Relaxed surfaces of VNi (P4/mmm)

Miller indices refer to the conventional cell with roughly a = 2.5 Å, c = 3.7 Å. A slab's termination, or an adsorbate's site, needn't be the most stable one. Unless it was free, the lattice is the bulk crystal's, which may come from another functional.

A (101) slab (8 Ni and 8 V atoms), relaxed in r2SCAN:
16
Lattice="2.4972 0 0 0 4.4738 0 0 0 29.0638" pbc="T T F"
Ni 1.249 0.983 7.324
V 0 3.216 7.326
V 0 1.695 9.331
Ni 1.249 3.916 9.364
V 0 0.321 11.415
Ni 1.249 2.541 11.424
Ni 1.249 1.139 13.498
V 0 3.378 13.492
V 0 1.972 15.572
Ni 1.249 4.211 15.566
V 0 0.555 17.648
Ni 1.249 2.808 17.64
Ni 1.249 1.434 19.7
V 0 3.655 19.733
V 0 2.133 21.738
Ni 1.249 4.367 21.74

A (211) slab (15 Ni and 15 V atoms), relaxed in r2SCAN:
30
Lattice="4.4738 0 0 -1.6859 4.8382 0 0 0 29.5321" pbc="T T F"
Ni -0.892 3.685 7.411
V 0.112 1.37 7.455
Ni 2.29 1.831 8.335
V 1.361 4.246 8.275
Ni 0.835 0.173 9.426
V 0.029 2.586 9.411
V 3.08 0.778 10.458
Ni 2.24 3.229 10.482
Ni 0.85 1.444 11.562
V 0 3.858 11.568
V 3.088 2.079 12.602
Ni 2.241 4.508 12.629
V 1.689 0.329 13.709
Ni 0.843 2.738 13.697
Ni 3.923 0.962 14.766
V 3.08 3.381 14.766
V 1.683 1.595 15.823
Ni 0.843 4.024 15.836
Ni -0.555 2.254 16.903
V -1.402 4.683 16.93
Ni 2.522 0.48 17.97
V 1.686 2.904 17.964
V 0.292 1.145 19.074
Ni -0.554 3.533 19.051
Ni 2.537 1.751 20.106
V 1.657 4.176 20.122
Ni 1.082 0.092 21.197
V 0.325 2.516 21.257
V 3.26 0.554 22.077
Ni 2.578 3.077 22.121

A (110) slab (9 Ni and 9 V atoms), relaxed in r2SCAN:
18
Lattice="3.5316 0 0 0 3.712 0 0 0 28.6864" pbc="T T F"
V 1.766 0 7.31
Ni 0 1.856 7.382
V 0 0 9.008
Ni 1.766 1.856 9.047
V 1.766 0 10.796
Ni 0 1.856 10.816
V 0 0 12.584
Ni 1.766 1.856 12.573
V 1.766 0 14.343
Ni 0 1.856 14.343
V 0 0 16.102
Ni 1.766 1.856 16.113
V 1.766 0 17.891
Ni 0 1.856 17.87
Ni 1.766 1.856 19.639
V 0 0 19.678
Ni 0 1.856 21.304
V 1.766 0 21.377

A (001) slab (4 Ni and 4 V atoms), relaxed in r2SCAN with the first 4 atoms held:
8
Lattice="2.4972 0 0 0 2.4972 0 0 0 27.5518" pbc="T T F"
V 0 0 10.992
Ni 1.249 1.249 12.848
V 0 0 14.704
Ni 1.249 1.249 16.56
V 0 0 7.321
Ni 1.249 1.249 9.143
V 0 0 18.407
Ni 1.249 1.249 20.151

A (312) slab (15 Ni and 15 V atoms), relaxed in r2SCAN:
30
Lattice="5.1236 0 0 0.255 6.2176 0 0 0 24.7331" pbc="T T F"
Ni 3.815 0.019 7.417
V 1.534 6.032 7.481
Ni 2.444 1.976 8.052
V 5.064 2.04 8.104
Ni 1.259 4.045 8.724
V 3.789 4.087 8.651
V 2.709 6.096 9.44
Ni 5.281 6.115 9.492
V 1.2 1.943 10.18
Ni 3.779 1.967 10.186
Ni 2.564 4.011 10.901
V 5.095 4.02 10.871
Ni 1.353 6.066 11.655
V 3.913 6.08 11.671
V 2.434 1.906 12.367
Ni 4.996 1.906 12.367
V 1.211 3.95 13.062
Ni 3.77 3.964 13.078
Ni 2.56 6.019 13.832
V 5.152 6.01 13.862
Ni 1.089 1.845 14.547
V 3.668 1.869 14.553
Ni 4.967 3.915 15.241
V 2.415 3.934 15.293
Ni 3.864 5.985 16.009
V 1.335 5.943 16.083
V 4.928 1.772 16.629
Ni 2.425 1.836 16.681
Ni 1.054 3.793 17.316
V 3.59 3.997 17.252

A (213) slab (15 Ni and 15 V atoms), relaxed in r2SCAN:
30
Lattice="5.1236 0 0 1.2171 5.4497 0 0 0 26.1665" pbc="T T F"
Ni 1.522 4.817 7.432
V 4.023 4.812 7.512
V 2.743 2.78 8.099
Ni 5.296 2.819 8.149
Ni 4.042 0.824 8.914
V 1.485 0.868 8.954
V 1.491 4.209 9.733
Ni 4.028 4.251 9.77
Ni 2.826 2.242 10.598
V 5.395 2.232 10.615
Ni 1.602 0.208 11.422
V 4.185 0.206 11.393
Ni 1.605 3.647 12.261
V 4.167 3.65 12.268
Ni 0.382 1.631 13.083
V 2.944 1.631 13.083
V 2.939 5.062 13.899
Ni 5.5 5.065 13.906
Ni 4.287 3.054 14.745
V 1.703 3.056 14.774
V 0.494 1.03 15.551
Ni 3.063 1.02 15.568
Ni 3.078 4.461 16.397
V 5.614 4.503 16.433
V 4.403 2.394 17.213
Ni 1.847 2.438 17.253
Ni 0.593 0.443 18.017
V 3.145 0.482 18.067
V 3.082 3.9 18.654
Ni 5.584 3.895 18.735

A (112) slab (12 Ni and 12 V atoms), relaxed in r2SCAN:
24
Lattice="3.5316 0 0 0 5.1236 0 0 0 28.6323" pbc="T T F"
Ni 0 0.225 7.411
V 0 2.759 7.445
Ni 1.766 3.993 8.502
V 1.766 1.443 8.562
V 0 0.295 9.844
Ni 0 2.824 9.833
Ni 1.766 1.599 11.119
V 1.766 4.161 11.095
Ni 0 0.387 12.396
V 0 2.956 12.405
V 1.766 1.728 13.675
Ni 1.766 4.289 13.669
V 0 0.509 14.957
Ni 0 3.071 14.964
Ni 1.766 1.85 16.236
V 1.766 4.405 16.227
Ni 0 0.638 17.513
V 0 3.2 17.537
V 1.766 1.942 18.789
Ni 1.766 4.536 18.8
V 0 0.794 20.07
Ni 0 3.367 20.131
Ni 1.766 2.012 21.222
V 1.766 4.602 21.187

A (312) slab (30 Ni and 30 V atoms), relaxed in r2SCAN:
60
Lattice="5.1236 0 0 0.5099 12.4351 0 0 0 25.4598" pbc="T T F"
Ni 3.8 0.006 7.404
V 1.774 12.252 7.481
Ni 2.448 1.965 8.048
V 5.059 2.004 8.082
V 5.424 8.138 8.225
Ni 2.813 8.291 8.16
Ni 1.482 10.258 8.741
V 4.06 10.337 8.663
Ni 1.238 4.044 8.753
V 3.801 4.047 8.766
V 2.592 6.112 9.376
Ni 5.155 6.095 9.431
V 2.945 12.308 9.459
Ni 5.522 12.336 9.498
V 1.214 1.961 10.154
Ni 3.792 1.97 10.197
V 1.477 8.131 10.196
Ni 4.049 8.164 10.208
Ni 2.568 4.032 10.896
V 5.106 4.022 10.88
Ni 2.813 10.218 10.915
V 5.343 10.218 10.892
Ni 1.357 6.067 11.633
V 3.911 6.08 11.635
Ni 1.594 12.28 11.65
V 4.138 12.296 11.637
V 2.422 1.91 12.361
Ni 4.995 1.908 12.359
V 2.708 8.126 12.404
Ni 5.263 8.124 12.387
V 1.198 3.96 13.055
Ni 3.767 3.962 13.073
V 1.485 10.175 13.099
Ni 4.035 10.178 13.1
Ni 2.55 6.019 13.827
V 5.119 6.006 13.825
Ni 2.822 12.24 13.81
V 5.402 12.225 13.822
Ni 1.093 1.868 14.545
V 3.687 1.868 14.568
Ni 1.338 8.054 14.564
V 3.924 8.064 14.58
Ni 4.981 3.922 15.252
V 2.429 3.955 15.264
V 2.692 10.125 15.306
Ni 5.238 10.116 15.263
Ni 3.875 5.991 16.029
V 1.471 12.213 16.001
Ni 4.017 12.185 15.962
V 1.314 5.974 16.084
Ni 2.424 1.827 16.719
Ni 2.668 8.042 16.707
V 5.229 8.039 16.694
V 4.97 1.749 16.797
V 3.606 3.948 17.235
Ni 1.093 3.795 17.3
Ni 1.458 10.121 17.412
V 3.971 10.082 17.378
V 2.642 12.269 17.979
Ni 5.23 12.08 18.056

A (302) slab (30 Ni and 30 V atoms), relaxed in r2SCAN:
60
Lattice="2.4972 0 0 0 24.4092 0 0 0 25.9527" pbc="T T F"
V 0 24.368 7.407
Ni 1.249 22.257 7.72
Ni 1.249 10.042 7.777
V 0 7.858 8.147
V 0 20.084 8.077
Ni 1.249 5.675 8.461
Ni 1.249 17.901 8.465
V 0 3.476 8.842
V 0 15.691 8.847
Ni 1.249 1.272 9.104
Ni 1.249 13.472 9.184
V 0 11.273 9.537
V 0 23.43 9.539
Ni 1.249 9.03 9.963
Ni 1.249 21.163 9.963
V 0 6.778 10.291
V 0 18.971 10.315
Ni 1.249 4.557 10.712
Ni 1.249 16.751 10.723
V 0 14.548 11.037
V 0 2.371 11.058
Ni 1.249 0.175 11.444
Ni 1.249 12.333 11.461
V 0 22.381 11.807
V 0 10.159 11.875
Ni 1.249 7.953 12.191
Ni 1.249 20.166 12.232
V 0 5.755 12.602
V 0 17.958 12.608
Ni 1.249 3.56 12.981
Ni 1.249 15.739 12.971
V 0 1.342 13.344
V 0 13.544 13.351
Ni 1.249 23.543 13.721
Ni 1.249 11.346 13.761
V 0 9.141 14.078
V 0 21.327 14.145
Ni 1.249 6.967 14.491
Ni 1.249 19.124 14.509
V 0 4.752 14.916
V 0 16.929 14.894
Ni 1.249 2.549 15.23
Ni 1.249 14.742 15.24
V 0 0.329 15.638
V 0 12.522 15.662
Ni 1.249 10.269 15.99
Ni 1.249 22.546 15.99
V 0 8.027 16.416
V 0 20.278 16.414
Ni 1.249 5.827 16.769
Ni 1.249 18.028 16.849
V 0 3.608 17.106
V 0 15.824 17.111
Ni 1.249 1.399 17.487
Ni 1.249 13.625 17.492
V 0 11.441 17.806
V 0 23.624 17.876
Ni 1.249 9.258 18.176
Ni 1.249 21.451 18.233
V 0 19.34 18.546

A (203) slab (30 Ni and 30 V atoms), relaxed in r2SCAN:
60
Lattice="2.4972 0 0 0 21.094 0 0 0 27.7432" pbc="T T F"
V 0 0.289 7.478
Ni 1.249 2.395 7.832
Ni 1.249 12.96 7.845
V 0 4.535 8.247
V 0 15.055 8.254
Ni 1.249 17.185 8.645
Ni 1.249 6.69 8.674
V 0 19.357 8.937
V 0 8.84 9.075
Ni 1.249 10.99 9.428
Ni 1.249 0.424 9.544
V 0 2.633 9.947
V 0 13.18 9.927
Ni 1.249 4.795 10.386
Ni 1.249 15.362 10.378
V 0 17.601 10.749
V 0 7.003 10.791
Ni 1.249 9.188 11.218
Ni 1.249 19.758 11.225
V 0 11.403 11.587
V 0 0.874 11.73
Ni 1.249 13.591 12.12
Ni 1.249 3.045 12.153
V 0 5.254 12.557
V 0 15.785 12.566
Ni 1.249 7.43 12.989
Ni 1.249 17.964 12.979
V 0 9.62 13.406
V 0 20.153 13.423
Ni 1.249 11.802 13.818
Ni 1.249 1.262 13.925
V 0 3.444 14.337
V 0 14.005 14.321
Ni 1.249 5.634 14.754
Ni 1.249 16.194 14.765
V 0 7.81 15.186
V 0 18.373 15.177
Ni 1.249 10.019 15.591
Ni 1.249 20.567 15.623
V 0 12.19 16.013
V 0 1.661 16.156
Ni 1.249 3.876 16.525
Ni 1.249 14.4 16.519
V 0 6.061 16.952
V 0 16.557 16.994
Ni 1.249 8.269 17.357
Ni 1.249 18.796 17.365
V 0 10.431 17.796
V 0 20.978 17.816
Ni 1.249 12.64 18.199
Ni 1.249 2.073 18.316
V 0 4.224 18.668
V 0 14.801 18.806
Ni 1.249 6.374 19.069
Ni 1.249 16.973 19.098
V 0 8.529 19.496
V 0 19.103 19.489
Ni 1.249 0.104 19.899
Ni 1.249 10.669 19.912
V 0 12.775 20.265

A (213) slab (30 Ni and 30 V atoms), relaxed in r2SCAN:
60
Lattice="5.1236 0 0 2.4343 10.8994 0 0 0 26.9955" pbc="T T F"
Ni 2.742 10.238 7.433
V 5.269 10.193 7.509
V 4.003 8.234 8.141
Ni 5.375 2.805 8.246
Ni 6.564 8.236 8.175
V 2.778 2.817 8.276
Ni 4.007 0.832 8.885
V 1.463 0.826 8.967
Ni 5.327 6.236 8.975
V 2.79 6.266 8.96
Ni 4.023 4.256 9.729
V 1.465 4.258 9.768
V 2.717 9.687 9.754
Ni 5.246 9.703 9.791
Ni 2.829 2.239 10.595
V 5.402 2.238 10.614
Ni 4.027 7.681 10.589
V 6.602 7.654 10.577
Ni 1.605 0.215 11.434
V 4.186 0.213 11.392
V 5.398 5.649 11.423
Ni 2.823 5.667 11.425
V 4.168 3.657 12.235
Ni 2.826 9.096 12.249
Ni 1.603 3.645 12.266
V 5.408 9.085 12.257
Ni 0.384 1.63 13.085
V 2.947 1.629 13.091
Ni 1.601 7.077 13.089
V 4.164 7.084 13.074
V 2.942 5.066 13.905
Ni 5.504 5.065 13.91
V 4.159 10.51 13.922
Ni 6.722 10.518 13.907
Ni 4.285 3.05 14.729
V 2.915 8.509 14.739
Ni 5.497 8.498 14.746
V 1.72 3.038 14.761
V 0.49 1.046 15.573
Ni 3.066 1.028 15.57
V 1.702 6.482 15.603
Ni 4.283 6.48 15.561
Ni 3.059 4.456 16.401
V 5.61 4.457 16.382
Ni 4.296 9.913 16.407
V 6.844 9.941 16.419
V 4.423 2.437 17.228
Ni 3.076 7.892 17.205
V 5.606 7.907 17.242
Ni 1.865 2.439 17.267
V 3.098 0.429 18.035
Ni 0.561 0.459 18.02
V 4.425 5.869 18.029
Ni 1.881 5.863 18.111
V 3.11 3.878 18.72
Ni 5.637 3.89 18.75
Ni 6.883 9.358 18.82
V 4.32 9.36 18.854
V 3.054 7.402 19.486
Ni 5.581 7.357 19.562

A (321) slab (15 Ni and 15 V atoms), relaxed in r2SCAN:
30
Lattice="5.1236 0 0 -0.9622 6.6358 0 0 0 24.092" pbc="T T F"
V 0.301 5.781 7.481
Ni 2.817 5.847 7.459
V 2.759 3.288 7.999
Ni 0.13 3.453 8.074
Ni 2.459 0.942 8.596
V -0.12 1.025 8.565
V 1.501 5.087 9.338
Ni 4.048 5.106 9.356
Ni 1.358 2.63 10.006
V 3.885 2.633 9.97
V 1.191 0.196 10.626
Ni 3.781 0.183 10.666
Ni 0.137 4.34 11.382
V 2.71 4.331 11.415
V 0 1.88 12.046
Ni 2.562 1.88 12.046
V 1.451 6.064 12.677
Ni 4.025 6.055 12.71
Ni 1.343 3.576 13.426
V 3.933 3.563 13.466
V 1.239 1.126 14.122
Ni 3.766 1.129 14.086
Ni 0.114 5.289 14.736
V 2.66 5.308 14.754
V 0.12 2.734 15.527
Ni 2.664 2.817 15.496
Ni 4.994 0.306 16.018
V 2.365 0.471 16.093
Ni 1.345 4.548 16.633
V 3.86 4.614 16.611
